Relaxed surfaces of Bi2Zr5O13 (P-1)

Miller indices refer to the conventional cell with roughly a = 8.3 Å, b = 8.3 Å, c = 8.3 Å, alpha = 72.5°, beta = 72.5°, gamma = 72.5°. A slab's termination, or an adsorbate's site, needn't be the most stable one. Unless it was free, the lattice is the bulk crystal's, which may come from another functional.

A (111) slab (8 Bi, 52 O and 20 Zr atoms), relaxed in r2SCAN with the first 35 atoms held:
80
Lattice="9.6356 0 0 4.7467 8.3922 0 0 0 27.6479" pbc="T T F"
O 1.026 1.256 11.561
Zr 12.885 6.453 11.625
Zr 8.706 1.992 11.686
Zr 9.494 5.468 11.722
Zr 6.957 7.972 11.659
Zr 5.535 0.551 11.758
Zr 2.395 2.963 11.786
Zr 6.102 4.482 11.819
O 3.579 1.287 11.884
O 4.021 4.372 12.113
O 6.502 2.352 12.18
O 7.504 5.936 12.431
O 10.073 3.532 12.478
O 10.911 7.005 12.489
O 13.146 6.862 13.705
O 8.851 1.51 13.761
O 6.641 8.17 13.846
O 5.147 0.504 13.885
O 6.091 4.302 13.943
O 2.612 2.736 13.951
O 9.56 5.548 13.973
Zr 10.858 7.07 14.632
Bi 6.679 2.21 14.807
Bi 10.167 3.441 14.81
Bi 3.989 4.646 14.839
Bi 7.476 5.877 14.842
Zr 14.269 8.24 14.825
Zr 3.297 1.017 15.017
O 4.595 2.539 15.676
O 8.064 3.785 15.706
O 11.543 5.351 15.698
O 9.008 7.583 15.764
O 12.261 8.309 15.803
O 1.009 1.225 15.945
O 5.304 6.577 15.888
O 9.727 0.208 7.61
O 3.312 1.432 7.569
O 4.201 4.368 7.577
O 10.096 3.276 7.817
O 6.816 2.621 7.907
O 7.51 5.587 8.017
Zr 1.456 1.461 8.355
Zr 4.817 2.622 8.492
Bi 5.346 5.959 8.507
Bi 7.814 0.367 8.638
Zr 8.309 3.809 8.727
Bi 11.647 4.803 8.691
Bi 8.741 7.421 8.711
O 9.604 5.428 9.479
O 12.898 6.643 9.485
O 6.883 8.164 9.502
O 8.986 1.854 9.595
O 2.659 2.899 9.639
O 5.365 1.014 9.696
O 5.582 4.175 9.815
O 8.099 3.931 10.88
O 8.907 7.377 10.936
O 11.508 4.985 11.019
O 7.719 0.183 11.234
O 5.329 6.6 11.361
O 4.115 4.63 17.044
O 6.656 2.129 17.069
O 3.255 1.092 17.155
O 7.75 5.73 17.485
Zr 4.632 2.647 17.82
Zr 7.991 3.582 17.767
O 10.062 3.823 17.793
Zr 11.794 5.088 17.784
Zr 8.64 7.633 17.838
Zr 7.214 0.187 17.926
Zr 5.535 6.11 17.91
O 10.574 6.75 17.996
O 13.187 6.822 18.325
O 8.658 1.545 18.414
O 6.551 7.781 18.44
Zr 1.257 1.667 18.506
O 2.838 3.268 18.631
O 6.073 4.141 18.616
O 5.299 0.738 18.657
O 1.288 1.55 20.257

A (211) slab (12 Bi, 78 O and 30 Zr atoms), relaxed in r2SCAN with the first 44 atoms held:
120
Lattice="9.6356 0 0 -0.0569 12.8392 0 0 0 27.2026" pbc="T T F"
O 0.969 6.521 11.425
O 4.757 1.766 11.556
O 9.37 11.147 11.592
O 3.522 6.392 11.723
Bi 8.82 0.557 11.877
Zr 8.649 7.105 11.89
O 8.343 3.046 11.955
O 8.02 9.155 12.188
O 3.204 12.224 12.22
Zr 2.338 7.906 12.447
Bi 2.673 1.634 12.475
O 6.446 7.181 12.496
O 1.838 4.123 12.711
O 1.791 10.062 12.754
Zr 6.054 2.78 12.868
O 6.74 0.759 12.97
O 5.09 4.74 13.096
Zr 6.045 9.22 13.21
O 0.38 8.07 13.328
O 3.964 8.982 13.414
O 8.794 5.68 13.474
Zr 9.465 3.711 13.601
Zr 9.437 10.13 13.601
O 0.501 1.741 13.729
O 5.274 11.278 13.789
O 8.857 12.19 13.875
Zr 3.193 11.04 13.993
O 4.205 2.681 14.107
O 2.555 6.662 14.233
Zr 3.24 4.641 14.335
O 7.447 10.198 14.448
O 7.457 3.299 14.492
O 2.849 0.24 14.706
Bi 6.622 5.787 14.728
Zr 6.9 12.354 14.756
O 6.034 8.036 14.983
O 1.218 11.106 15.015
O 0.952 4.375 15.247
Zr 0.646 0.316 15.312
Bi 0.474 6.864 15.325
O 5.772 1.029 15.48
O 4.538 5.655 15.647
O 9.503 9.113 15.611
O 8.326 0.9 15.778
O 5.919 0.125 7.053
O 0.224 7.673 7.362
Zr 4.083 0.036 7.986
Bi 7.928 7.203 8.009
O 3.316 8.443 8.005
O 3.493 2.05 8.14
Bi 3.982 6.305 8.066
O 8.079 5.155 8.266
Zr 7.182 0.718 8.476
O 1.989 12.808 8.469
O 9.081 1.597 8.693
O 6.667 2.668 8.825
Zr 1.409 8.226 8.816
O 6.669 9.54 8.858
O 2.103 6.245 9.001
Zr 1.422 1.779 9.147
O 4.065 11.127 9.062
O 0.346 10.052 9.171
O 5.269 0.641 9.469
O 5.258 7.17 9.544
Zr 4.764 9.285 9.481
Zr 4.722 2.738 9.723
O 4.148 4.774 9.661
O 0.541 3.873 9.83
Zr 8.12 3.916 9.813
O 8.763 7.938 9.897
O 7.541 12.116 9.867
Zr 8.159 10.055 10.157
O 2.734 2.839 10.497
O 2.659 8.881 10.54
Bi 1.763 11.2 10.507
Zr 2.113 4.939 10.692
O 7.658 5.657 10.834
O 1.205 0.758 10.894
O 6.075 3.789 11.016
Zr 5.498 5.811 11.265
O 5.541 9.896 11.29
Bi 5.301 12.285 11.509
Bi 3.937 7.976 15.693
Zr 3.797 1.61 15.937
O 3.697 10.364 15.913
O 3.22 3.632 16.186
O 8.09 6.663 16.309
O 1.637 1.764 16.369
Zr 7.182 2.482 16.511
O 6.561 4.582 16.706
Bi 7.475 9.061 16.695
O 6.578 11.38 16.663
Zr 1.079 10.205 17.046
O 1.697 8.144 17.336
O 0.475 12.322 17.306
Zr 1.175 3.505 17.389
O 8.754 3.548 17.373
O 5.147 2.647 17.541
Zr 4.573 4.683 17.48
O 4.036 0.251 17.658
O 4.026 6.78 17.734
Zr 4.474 10.975 17.722
O 8.892 10.209 18.032
Zr 7.873 5.642 18.055
O 5.173 9.134 18.14
O 7.192 1.176 18.202
O 2.568 10.72 18.345
O 2.628 4.753 18.378
Zr 7.829 12.035 18.386
O 0.214 5.824 18.509
Zr 2.113 6.703 18.727
O 7.249 7.453 18.734
O 1.216 2.266 18.937
Bi 5.313 1.116 19.137
O 5.802 5.371 19.062
Bi 1.367 0.218 19.194
Zr 5.212 7.385 19.217
O 5.922 11.817 19.198
O 9.014 12.587 19.841
O 3.376 7.296 20.15

A (111) slab (8 Bi, 52 O and 20 Zr atoms), relaxed in r2SCAN with the first 35 atoms held:
80
Lattice="9.6356 0 0 4.7467 8.3922 0 0 0 27.4654" pbc="T T F"
O 1.026 1.256 11.561
Zr 12.885 6.453 11.625
Zr 8.706 1.992 11.686
Zr 9.494 5.468 11.722
Zr 6.957 7.972 11.659
Zr 5.535 0.551 11.758
Zr 2.395 2.963 11.786
Zr 6.102 4.482 11.819
O 3.579 1.287 11.884
O 4.021 4.372 12.113
O 6.502 2.352 12.18
O 7.504 5.936 12.431
O 10.073 3.532 12.478
O 10.911 7.005 12.489
O 13.146 6.862 13.705
O 8.851 1.51 13.761
O 6.641 8.17 13.846
O 5.147 0.504 13.885
O 6.091 4.302 13.943
O 2.612 2.736 13.951
O 9.56 5.548 13.973
Zr 10.858 7.07 14.632
Bi 6.679 2.21 14.807
Bi 10.167 3.441 14.81
Bi 3.989 4.646 14.839
Bi 7.476 5.877 14.842
Zr 14.269 8.24 14.825
Zr 3.297 1.017 15.017
O 4.595 2.539 15.676
O 8.064 3.785 15.706
O 11.543 5.351 15.698
O 9.008 7.583 15.764
O 12.261 8.309 15.803
O 1.009 1.225 15.945
O 5.304 6.577 15.888
O 3.319 1.721 7.506
O 0.213 0.129 7.628
O 10.875 6.857 7.555
O 6.687 2.755 7.842
O 10.076 3.304 7.851
O 7.486 5.642 8.125
Bi 7.758 0.349 8.291
Zr 1.542 1.615 8.399
Bi 8.958 7.294 8.533
Bi 11.584 5.134 8.569
Zr 4.829 2.537 8.733
Zr 8.243 3.765 8.728
Bi 5.516 6.525 8.772
O 9.658 5.402 9.45
O 12.829 6.874 9.5
O 6.733 8.165 9.516
O 8.794 1.83 9.56
O 5.518 0.967 9.662
O 2.721 2.712 9.748
O 5.405 4.141 9.81
O 8.065 3.974 10.848
O 8.914 7.383 10.904
O 11.527 5.018 10.993
O 5.359 6.56 11.184
O 7.772 0.181 11.492
O 3.244 1.053 17.108
O 4.004 4.545 17.104
O 7.43 5.853 17.076
O 6.734 2.181 17.269
O 10.156 3.628 17.501
O 10.731 6.819 17.698
Zr 4.672 2.545 17.82
Zr 11.756 5.022 17.769
Zr 7.235 0.195 17.903
Zr 8.03 4.069 17.859
Zr 5.41 6.157 17.936
Zr 1.304 1.531 17.976
Zr 8.745 7.339 17.958
O 8.975 1.163 18.421
O 13.131 6.716 18.434
O 6.476 7.862 18.523
O 6.015 4.285 18.638
O 5.263 0.652 18.676
O 2.719 2.998 18.701
O 8.804 5.57 19.008

A (-112) slab (16 Bi, 104 O and 40 Zr atoms), relaxed in r2SCAN with the first 72 atoms held:
160
Lattice="12.6666 0 0 -3.5508 13.1462 0 0 0 26.1793" pbc="T T F"
O 0.972 5.677 10.724
O 7.281 1.765 10.767
O 3.794 3.745 10.825
O 0.795 9.479 10.897
O 3.971 11.351 10.918
O 0.666 13.083 10.895
O 10.748 3.384 10.976
O 10.669 0.38 11.058
O 1.004 1.96 11.204
Zr 9.274 1.952 11.436
Zr 3.065 5.691 11.423
Zr 3.178 1.712 11.502
Zr 9.032 9.211 11.541
Zr 0 0 11.583
Zr 6.333 0 11.583
Bi 6.147 3.733 11.579
Zr 0.084 3.935 11.625
Bi 9.317 5.639 11.589
Bi -0.201 7.508 11.577
Bi 2.969 9.413 11.587
Zr 6.051 7.456 11.744
Zr -0.158 11.194 11.73
Zr 5.938 11.434 11.665
O 8.112 11.186 11.962
O -1.553 12.766 12.108
O 5.145 1.796 12.248
O -1.632 9.763 12.19
O 8.45 0.063 12.272
O 8.321 3.667 12.269
O 5.322 9.401 12.341
O 8.144 7.469 12.442
O 1.834 11.381 12.399
O -1.041 5.547 12.585
O 4.789 5.751 12.598
O 2.15 7.249 12.56
O 1.974 4.395 12.653
O -0.123 3.185 13.526
O 12.367 0.331 13.62
O 9.728 1.829 13.582
O 2.892 2.033 13.594
O 6.373 0.111 13.737
O 9.132 9.345 13.78
O 5.644 11.324 13.838
O 6.196 3.913 13.91
O 9.372 5.784 13.931
O 6.067 7.517 13.908
O -0.068 10.963 13.989
O -0.147 7.96 14.071
O 2.855 9.54 14.217
Zr 8.466 0.124 14.436
Zr -1.542 9.532 14.449
Zr 5.029 9.292 14.515
Bi 2.052 0.072 14.603
Bi 5.2 1.941 14.59
Zr 1.767 3.645 14.554
Bi 8.37 3.847 14.6
Zr 1.851 7.58 14.596
Zr 8.184 7.58 14.596
Bi 7.997 11.313 14.592
Zr 1.935 11.515 14.638
Zr 5.243 5.627 14.744
Zr -1.327 5.867 14.678
Zr 11.452 1.889 14.757
O 0.846 5.619 14.975
O 3.848 7.2 15.121
O 3.769 4.196 15.203
O 10.301 7.643 15.285
O 6.996 9.375 15.262
O -2.495 11.247 15.282
O 10.724 3.835 15.354
O 7.236 5.814 15.413
O 0.879 1.903 15.455
O 8.343 10.819 7.46
O -1.319 12.753 7.595
O 8.244 0.342 7.689
O 11.372 2.083 7.727
O 2.217 3.98 7.71
O 2.061 7.246 7.67
O -1.061 5.485 7.822
O -1.78 9.115 7.816
O 1.561 11.436 7.827
O 5.583 8.531 8.034
O 7.654 3.819 8.107
O 8.363 7.464 8.117
O 5.276 5.556 8.24
O 5.349 2.457 8.261
Zr -2.495 11.008 8.28
Bi 1.099 1.522 8.359
Bi 0.872 9.143 8.436
Bi 10.395 0.268 8.499
Bi 3.675 11.472 8.497
Zr 7.254 1.871 8.616
Zr 0.984 5.566 8.584
Zr 7.349 5.708 8.587
Zr 10.456 7.228 8.561
Zr 3.986 7.424 8.56
Zr 3.928 3.838 8.666
Zr 7.271 9.539 8.66
Zr 10.83 3.711 8.819
Zr 0.375 12.775 8.797
O 9.472 5.335 9.232
O 2.968 9.225 9.211
O 3.064 1.65 9.332
O 9.343 2.077 9.33
O -0.158 7.364 9.251
O 0.093 3.758 9.416
O 3.016 5.681 9.384
O 2.64 13.144 9.381
O -3.296 12.955 9.459
O 6.277 11.117 9.598
O -0.69 11.265 9.632
O 9.192 10.072 9.747
O 7.175 8.7 10.539
O 6.999 5.842 10.587
O 4.339 7.4 10.606
O 10.189 7.624 10.584
O 10.178 0.18 15.573
O 7.518 1.738 15.593
O 3.792 12.026 15.641
O 0.778 13.102 15.596
O 1.774 10.654 16.432
O -1.01 9.461 16.547
O 4.689 9.609 16.581
O 1.596 7.771 16.72
O 11.501 1.899 16.795
O 1.758 3.822 16.763
O 5.174 5.503 16.849
O -1.214 5.93 16.847
O 8.326 7.582 16.799
O 2.008 0.215 16.928
O 5.045 2.245 16.948
O 7.998 11.501 16.969
Zr 3.687 3.869 17.361
Zr -2.075 7.951 17.382
Zr 10.589 3.741 17.513
Zr 3.695 11.187 17.519
Zr 10.531 0.155 17.619
Zr 4.062 0.352 17.618
Zr 7.168 1.872 17.593
Zr 0.866 2.013 17.596
Zr 7.263 5.709 17.563
Bi 4.122 7.311 17.68
Bi 7.292 9.253 17.682
Bi -2.572 11.583 17.743
Bi 0.752 6.058 17.821
O 9.241 2.024 17.939
O 9.168 5.122 17.919
Zr 0.795 9.718 17.899
O 6.154 0.115 18.062
O 6.863 3.761 18.072
O 5.384 12.195 18.145
O 2.911 2.095 18.357
O 9.406 9.29 18.352
O 0.08 11.611 18.364
O 12.456 0.334 18.509
O -0.367 3.599 18.47
O 3.146 5.497 18.452
O 6.273 7.237 18.49
O -0.381 7.973 18.584
O 2.624 9.907 18.719

A (1-11) slab (12 Bi, 78 O and 30 Zr atoms), relaxed in r2SCAN with the first 48 atoms held:
120
Lattice="9.7124 0 0 4.8044 12.7416 0 0 0 27.6931" pbc="T T F"
O 5.547 6.621 11.554
O 9.04 10.878 11.559
O 7.884 3.969 11.678
Zr 11.084 10.824 11.756
Zr 5.697 4.53 11.939
Bi 3.444 7.586 11.889
O 9.757 0.402 12.071
O 10.754 8.655 12.084
Bi 7.631 1.338 12.404
O 6.777 10.13 12.388
O 9.058 6.602 12.525
O 3.655 5.046 12.564
Zr 4.813 10.973 12.678
O 5.475 2.603 12.831
O 10.879 4.159 12.792
Bi 6.903 7.867 12.952
O 12.561 11.817 12.968
O 3.779 0.551 13.272
O 4.777 8.803 13.285
Zr 8.837 4.675 13.417
Bi 1.378 1.619 13.467
Zr 8.254 11.123 13.6
O 6.65 5.237 13.678
O 8.986 2.584 13.802
O 10.298 11.068 13.797
O 6.22 12 13.962
Zr 10.39 7.93 14.138
O 2.741 7.183 14.224
O 8.559 9.031 14.162
Zr 2.586 5.031 14.357
O 10.307 5.84 14.612
O 6.625 0.795 14.696
Zr 4.85 1.89 14.705
O 3.076 2.984 14.714
O 4.198 10.681 14.798
Zr 11.919 11.49 15.053
O 5.945 7.49 15.248
O 11.764 9.338 15.186
Zr 4.115 8.59 15.272
O 8.285 4.521 15.448
O 0.714 1.195 15.609
O 4.207 5.452 15.613
O 7.855 11.284 15.732
Zr 6.251 5.398 15.811
Bi 8.323 2.16 15.944
Zr 5.668 11.846 15.993
O 5.921 3.229 16.139
O 9.728 7.718 16.126
O 10.412 11.907 7.16
O 12.728 9.815 7.723
O 4.803 5.498 7.789
Bi 8.504 12.579 7.808
O 7.063 3.061 8.188
Zr 10.829 10.146 8.204
Bi 7.123 0.821 8.419
Bi 2.758 6.254 8.352
O 8.653 10.608 8.629
Zr 5.025 3.728 8.729
O 14.243 12.428 8.661
O 4.933 1.43 8.816
O 2.93 4.182 8.923
O 10.421 8.383 9.073
O 5.886 9.412 9.097
Bi 6.102 7.158 9.325
Zr 4.136 10.468 9.266
O 8.81 5.77 9.499
O 3.963 7.507 9.556
Zr 8.338 3.856 9.699
O 11.631 11.166 9.691
O 2.829 0.011 9.863
O 10.241 3.134 9.897
O 6.238 4.729 9.947
O 8.225 1.559 10.144
Zr 0.641 0.787 10.182
Zr 7.407 10.393 10.299
O 11.461 6.03 10.468
Zr 9.67 7.26 10.574
O 7.834 8.33 10.627
O 4.35 3.229 10.702
O 5.597 11.4 10.662
Zr 2.227 4.007 10.939
Zr 4.203 1.186 11.23
O 13.215 9.923 11.248
O 5.9 0.185 11.323
O 2.205 1.928 11.319
O 1.908 4.59 16.349
Bi 7.8 9.001 16.43
O 13.33 12.357 16.64
O 4.181 1.183 16.667
Zr 9.792 5.664 16.746
O 5.493 9.84 16.864
O 10.871 11.356 16.892
O 3.662 7.828 17.207
Bi 1.999 2.473 17.302
O 7.788 6.211 17.322
O 9.536 3.609 17.524
Zr 3.344 5.641 17.488
Bi 11.088 9.16 17.578
O 6.565 12.555 17.677
O 5.401 5.508 17.751
Zr 8.799 12.113 17.875
O 8.928 10.023 18.027
O 7.574 1.815 18.088
Zr 5.479 2.505 18.083
O 11.194 6.344 18.061
O 3.679 3.617 18.254
Zr 12.307 12.379 18.433
Zr 4.849 9.2 18.694
O 12.696 10.236 18.736
O 5.586 0.481 18.755
Zr 6.877 5.833 19.085
Zr 8.772 3.075 19.272
O 0.882 2.034 19.419
O 6.496 3.727 19.353
O 5.889 7.604 19.427
Zr 6.028 12.636 19.609
O 5.667 10.655 19.667
O 8.015 12.494 19.688
O 8.808 0.081 19.791
O 8.645 4.988 19.77

A (212) slab (16 Bi, 104 O and 40 Zr atoms), relaxed in r2SCAN with the first 81 atoms held:
160
Lattice="9.7124 0 0 4.8214 15.2536 0 0 0 30.4361" pbc="T T F"
Zr 8.237 4.732 11.74
O 3.389 2.264 12.133
Zr 4.069 12.185 12.098
Zr 4.796 3.907 12.177
O 6.203 5.55 12.221
O 9.012 8.795 12.17
O 5.401 14.273 12.183
Zr 10.344 10.883 12.256
Zr 1.354 3.082 12.614
O 2.832 4.647 12.675
O 11.718 12.568 12.745
O 9.023 2.958 12.776
O 5.501 8.032 12.771
Bi 6.857 9.898 12.921
O 11.412 7.063 13.003
O 8.513 11.566 13.119
Zr 7.403 1.702 13.198
Bi 3.398 8.882 13.338
O 10.804 15.181 13.448
Zr 3.941 0.737 13.482
O 4.731 10.729 13.467
O 5.411 2.393 13.69
O 8.567 5.78 13.668
O 1.754 1.284 13.772
Zr 9.638 7.731 13.87
O 7.809 14.178 13.968
O 10.709 9.682 14.073
O 4.152 13.069 14.051
O 8.471 0.281 14.292
O 4.832 4.733 14.273
Zr 5.622 14.725 14.258
Bi 6.165 6.58 14.402
Zr 11.873 13.76 14.542
O 10.762 3.896 14.622
O 7.863 8.398 14.737
Bi 2.706 5.563 14.819
O 7.557 2.894 14.995
O 4.061 7.429 14.969
O 10.252 12.504 14.964
O 6.731 10.815 15.066
Zr 8.208 12.38 15.126
Zr 8.931 4.579 15.484
O 3.36 9.911 15.52
O 4.162 1.189 15.557
Zr 5.494 3.277 15.642
O 10.263 6.667 15.57
Zr 4.767 11.555 15.563
O 6.174 13.198 15.607
Zr 11.038 10.73 16
O 6.868 4.962 16.132
O 12.515 12.295 16.061
O 0.651 0.426 16.158
O 8.994 10.605 16.163
Bi 2.006 2.292 16.308
O 11.383 14.711 16.39
O 3.663 3.96 16.505
Zr 7.374 9.349 16.585
Bi 8.26 1.276 16.725
O 5.953 7.575 16.835
O 9.593 3.123 16.854
Zr 3.912 8.385 16.869
O 5.382 10.041 17.076
O 8.538 13.427 17.054
O 11.437 8.932 17.159
Zr 4.787 0.125 17.257
O 9.014 5.463 17.437
O 2.959 6.572 17.355
O 5.858 2.076 17.459
Zr 10.484 7.119 17.645
O 8.443 7.929 17.679
O 4.803 12.381 17.66
Bi 6.136 14.228 17.788
Zr 7.022 6.154 17.929
O 10.733 11.543 18.008
O 3.013 0.792 18.124
Bi 12.39 13.211 18.206
O 5.402 4.898 18.351
O 7.528 10.542 18.382
O 13.745 15.077 18.356
O 1.881 3.209 18.452
Zr 3.358 4.774 18.513
Bi 10.784 6.319 7.362
O 5.684 3.918 7.645
O 9.878 4.522 7.665
Bi 7.33 5.236 7.979
O 9.289 7.478 8.273
O 2.474 3.299 8.748
O 2.547 6.05 8.836
O 9.297 1.428 8.858
Zr 4.156 4.481 8.855
O 5.725 6.204 8.968
Zr 10.201 3.165 9.251
O 5.421 0.328 9.398
Bi 6.825 1.994 9.594
O 8.179 4.08 9.634
O 6.611 14.568 9.764
Bi 3.348 1.099 9.979
Zr 11.983 9.108 10.006
O 4.859 3.05 10.121
Zr 8.772 8.305 10.119
O 10.193 9.949 10.13
O 6.807 8.745 10.259
O 13.343 13.448 10.44
Zr 14.488 15.194 10.395
O 10.821 7.598 10.469
O 4.137 5.366 10.75
O 8.024 6.526 10.764
Zr 5.793 7.095 10.84
O 3.655 7.877 10.82
O 1.019 1.882 10.92
O 9.701 12.342 10.946
Bi 10.93 14.123 11.038
O 10.41 4.611 11.079
Zr 2.263 6.088 11.168
O 7.824 0.813 11.274
O 12.403 10.426 11.445
O 5.866 11.559 11.364
Bi 7.422 13.151 11.396
O 8.841 15.064 11.607
O 6.787 3.188 11.72
Zr 8.905 12.017 18.716
O 8.164 2.237 18.774
Zr 9.622 3.976 18.872
O 10.965 5.508 18.932
O 4.175 8.948 18.947
Zr 5.429 10.937 19.049
O 10.568 14.798 18.956
Zr 6.234 3.107 19.287
O 6.87 12.67 19.436
O 7.684 4.586 19.473
O 10.248 8.042 19.605
O 6.569 7.265 19.678
O 4.15 3.06 19.767
Zr 2.489 1.817 19.893
O 13.339 11.672 20.02
Zr 8.821 0.898 20.149
O 3.764 6.017 20.093
Bi 8.327 8.764 20.069
O 1.141 0.153 20.156
Bi 11.837 9.699 20.256
O 9.39 10.737 20.301
O 10.189 2.558 20.448
Zr 4.652 7.646 20.433
O 9.171 13.23 20.43
O 6.665 1.589 20.746
O 5.991 10.233 20.88
O 12.74 14.479 20.913
Zr 7.201 13.969 21.014
Zr 10.53 14.978 20.973
O 3.67 0.467 21.078
O 3.353 8.582 21.559
O 5.416 13.075 21.614
Zr 12.985 12.534 21.905
O 11.471 11.071 21.979
Zr 9.521 11.805 22.066
O 10.897 13.534 22.381
Zr 6.24 11.4 22.529
O 7.746 12.976 22.651
O 8.15 10.531 22.801
O 4.372 11.504 23.246

A (1-21) slab (16 Bi, 104 O and 40 Zr atoms), relaxed in r2SCAN with the first 64 atoms held:
160
Lattice="9.7124 0 0 -0.0748 18.6144 0 0 0 26.8144" pbc="T T F"
Zr 0.818 9.437 11.392
O 2.695 17.707 11.425
O 0.668 11.561 11.472
O 0.549 16.312 11.512
Zr 0.632 18.455 11.504
Zr 8.283 3.074 11.674
O 8.588 0.909 11.768
O 8.612 5.262 11.826
O 0.596 7.361 11.843
O 0.615 2.978 11.855
Bi 8.277 12.43 12.009
O 8.239 14.842 12.04
O 5.999 8.889 12.144
O 8.488 9.804 12.115
O 6.249 3.851 12.218
Bi 6.211 6.263 12.249
O 4.179 11.331 12.415
O 5.875 13.43 12.433
O 4.161 15.715 12.404
O 5.9 17.783 12.491
Zr 6.205 15.619 12.585
O 4.227 2.381 12.747
Zr 4.144 0.238 12.755
O 2.081 0.985 12.834
O 4.107 7.131 12.786
Zr 3.958 9.256 12.866
Bi 2.023 12.472 13.108
O 1.898 14.804 13.05
Zr 2.235 3.115 13.172
O 1.771 9.747 13.243
O 1.746 5.191 13.27
O -0.03 17.814 13.398
Zr 9.683 6.257 13.517
Zr 9.646 15.564 13.517
O 9.61 13.314 13.636
O 7.884 2.767 13.791
O 7.909 7.323 13.764
Bi 7.631 0.041 13.926
Zr 7.42 9.399 13.861
O 7.682 16.324 13.984
Zr 5.697 3.258 14.167
O 5.547 5.383 14.247
O 7.574 11.528 14.2
O 5.428 10.133 14.287
Zr 5.511 12.276 14.279
Zr 3.375 15.509 14.449
O 3.68 13.345 14.543
O 5.475 1.183 14.618
O 5.419 15.413 14.63
O 3.704 17.698 14.601
Bi 3.444 6.251 14.785
O 3.406 8.663 14.815
O 1.166 2.71 14.919
O 3.655 3.625 14.89
Bi 1.378 0.084 15.025
O 1.341 16.287 14.994
O 9.058 5.153 15.191
O 1.042 7.252 15.208
O 9.04 9.536 15.179
O 1.066 11.605 15.266
Zr 1.371 9.44 15.36
Zr 8.948 12.673 15.53
O 9.031 14.817 15.522
O 8.986 0.953 15.562
Bi 1.739 6.442 7.486
O 1.954 8.626 7.46
O 9.582 11.367 7.713
O 6.542 5.002 7.766
O 9.515 7.146 8.041
O 0.021 2.93 8.178
Zr 0.009 9.35 8.173
Bi 7.547 11.993 8.309
O 7.676 15.331 8.349
Zr 7.813 3.487 8.358
O 7.656 9.785 8.353
O 3.573 6.891 8.549
O 5.555 17.735 8.532
Zr 5.578 6.405 8.847
Zr 5.788 15.643 8.863
O 3.46 2.833 9.09
Zr 3.379 9.199 9.063
O 5.34 8.553 9.262
O 3.934 11.074 9.322
O 5.418 13.718 9.296
Bi 3.529 18.269 9.251
Bi 1.219 12.581 9.418
O 1.282 5.454 9.476
O 1.382 10.029 9.486
O 3.697 16.09 9.476
O 1.023 14.78 9.617
Zr 1.534 2.971 9.662
O 8.488 4.525 9.726
O 8.759 13.064 9.76
O 6.885 2.49 9.889
O 8.91 17.568 9.912
O 1.412 1.064 9.978
O 7.18 7.002 10.02
O 9.114 8.617 10.026
Zr 8.842 15.496 10.042
Zr 9.188 6.431 10.141
O 4.952 5.286 10.348
Zr 7.063 9.227 10.344
O 6.628 11.273 10.306
Bi 6.968 18.475 10.304
O 6.615 16.151 10.58
O 4.664 0.894 10.733
Zr 4.737 3.015 10.721
Zr 4.755 12.393 10.668
O 2.957 13.404 10.942
O 2.94 8.777 11
Zr 2.501 15.515 11.098
Bi 2.771 6.101 11.2
O 2.915 3.893 11.272
O 6.727 8.52 15.647
Zr 8.93 3.09 15.807
O 6.887 13.362 15.765
O 6.636 3.636 15.947
Zr 7.049 15.569 16.03
Bi 6.876 6.225 16.088
O 6.75 17.751 16.075
O 4.833 11.61 16.21
Zr 4.759 0.17 16.378
Zr 4.922 9.452 16.361
O 2.889 14.838 16.436
O 3.062 1.327 16.551
Zr 2.617 3.289 16.642
O 4.777 7.145 16.58
O 2.65 5.576 16.839
Bi 2.878 12.561 16.763
Zr 0.582 6.117 16.992
Zr 8.152 9.184 17.029
Zr 0.676 15.756 17.024
O 0.61 17.831 17.024
O 0.695 4.012 17.135
O 2.951 9.751 17.088
O 0.535 9.13 17.243
O 8.514 11.326 17.189
O 8.464 7.157 17.302
O 0.451 13.429 17.364
O 8.409 16.217 17.529
O 4.234 17.196 17.477
Bi 8.304 18.46 17.495
O 5.709 1.326 17.705
O 8.182 2.702 17.689
O 5.889 14.947 17.658
Zr 6.248 3.223 17.844
O 6.299 9.716 17.784
O 4.072 3.768 18.004
Bi 6.18 12.823 18.036
O 6.116 5.35 18.175
Zr 4.172 6.059 18.174
Zr 3.746 15.43 18.163
O 3.983 13.336 18.528
O 1.134 7.02 18.635
Zr 1.945 8.889 18.699
Zr 9.546 12.079 18.743
O 1.855 15.697 18.661
O 3.644 7.707 19.112
O 1.043 10.576 19.463
O 7.979 12.817 19.509
